Relaxed crystal structures

Lu2Co3OsSi4 (P-4m2), relaxed in r2SCAN:
{"group": "P-4m2", "cell": {"a": 3.916, "c": 9.553}, "sites": [["Lu", "2g", 0, 0.5, 0.2429], ["Co", "1a", 0, 0, 0], ["Co", "1b", 0.5, 0.5, 0], ["Co", "1c", 0.5, 0.5, 0.5], ["Os", "1d", 0, 0, 0.5], ["Si", "2g", 0, 0.5, 0.6279], ["Si", "2g", 0, 0.5, 0.8821]]}

BaMnCoSi2 (P4/nmm), relaxed in r2SCAN:
{"group": "P4/nmm", "origin": 2, "cell": {"a": 4.146, "c": 11.747}, "sites": [["Ba", "2c", 0.25, 0.25, 0.7414], ["Mn", "2a", 0.75, 0.25, 0], ["Co", "2b", 0.75, 0.25, 0.5], ["Si", "2c", 0.25, 0.25, 0.1102], ["Si", "2c", 0.25, 0.25, 0.4236]]}

Ca3Mn2CoSi3 (C2/m), relaxed in r2SCAN:
{"group": "C2/m", "cell": {"a": 5.819, "b": 17.503, "c": 7.079, "beta": 89.95}, "sites": [["Ca", "4i", 0.2503, 0, 0.6812], ["Ca", "8j", 0.2497, 0.3347, 0.6675], ["Co", "4g", 0, 0.0879, 0], ["Mn", "4g", 0, 0.2513, 0], ["Mn", "4g", 0, 0.4137, 0], ["Si", "4i", 0.2358, 0, 0.1761], ["Si", "8j", 0.2598, 0.3355, 0.2051]]}

Y2MnCoSi2 (P4/nmm), relaxed in r2SCAN:
{"group": "P4/nmm", "origin": 2, "cell": {"a": 3.977, "c": 13.879}, "sites": [["Y", "2c", 0.25, 0.25, 0.8209], ["Y", "2c", 0.25, 0.25, 0.3451], ["Mn", "2a", 0.75, 0.25, 0], ["Co", "2b", 0.75, 0.25, 0.5], ["Si", "2c", 0.25, 0.25, 0.1143], ["Si", "2c", 0.25, 0.25, 0.5895]]}

Y3Mn2CoSi3 (P4/nmm), relaxed in r2SCAN:
{"group": "P4/nmm", "origin": 2, "cell": {"a": 4.012, "c": 20.887}, "sites": [["Y", "2c", 0.25, 0.25, 0.2104], ["Y", "2c", 0.25, 0.25, 0.5528], ["Y", "2c", 0.25, 0.25, 0.9], ["Mn", "4f", 0.75, 0.25, 0.3283], ["Co", "2a", 0.75, 0.25, 0], ["Si", "2c", 0.25, 0.25, 0.0561], ["Si", "2c", 0.25, 0.25, 0.4038], ["Si", "2c", 0.25, 0.25, 0.7473]]}

Lu3Mn2CoSi3 (P4/nmm), relaxed in r2SCAN:
{"group": "P4/nmm", "origin": 2, "cell": {"a": 3.905, "c": 20.462}, "sites": [["Lu", "2c", 0.25, 0.25, 0.2107], ["Lu", "2c", 0.25, 0.25, 0.5524], ["Lu", "2c", 0.25, 0.25, 0.8986], ["Mn", "4f", 0.75, 0.25, 0.3288], ["Co", "2a", 0.75, 0.25, 0], ["Si", "2c", 0.25, 0.25, 0.0615], ["Si", "2c", 0.25, 0.25, 0.4071], ["Si", "2c", 0.25, 0.25, 0.75]]}

Th3Mn2Co2Si4 (Immm), relaxed in r2SCAN:
{"group": "Immm", "cell": {"a": 4.107, "b": 4.04, "c": 24.589}, "sites": [["Th", "2a", 0, 0, 0], ["Th", "4j", 0.5, 0, 0.1405], ["Mn", "4i", 0, 0, 0.25], ["Co", "4j", 0.5, 0, 0.408], ["Si", "4i", 0, 0, 0.4505], ["Si", "4j", 0.5, 0, 0.3123]]}

Th3Mn2Co2Si4 (I4mm), relaxed in r2SCAN:
{"group": "I4mm", "cell": {"a": 4.099, "c": 24.225}, "sites": [["Th", "2a", 0, 0, 0.6124], ["Th", "2a", 0, 0, 0.294], ["Th", "2a", 0, 0, 0.8962], ["Mn", "4b", 0, 0.5, -0.001], ["Co", "4b", 0, 0.5, 0.2053], ["Si", "2a", 0, 0, 0.0579], ["Si", "2a", 0, 0, 0.1603], ["Si", "2a", 0, 0, 0.7534], ["Si", "2a", 0, 0, 0.4359]]}

Th3Mn2Co2Si4 (Immm), relaxed in r2SCAN:
{"group": "Immm", "cell": {"a": 4.185, "b": 4.099, "c": 24.07}, "sites": [["Th", "2a", 0, 0, 0], ["Th", "4j", 0.5, 0, 0.158], ["Co", "4i", 0, 0, 0.2498], ["Mn", "4j", 0.5, 0, 0.3991], ["Si", "4i", 0, 0, 0.4498], ["Si", "4j", 0.5, 0, 0.2958]]}
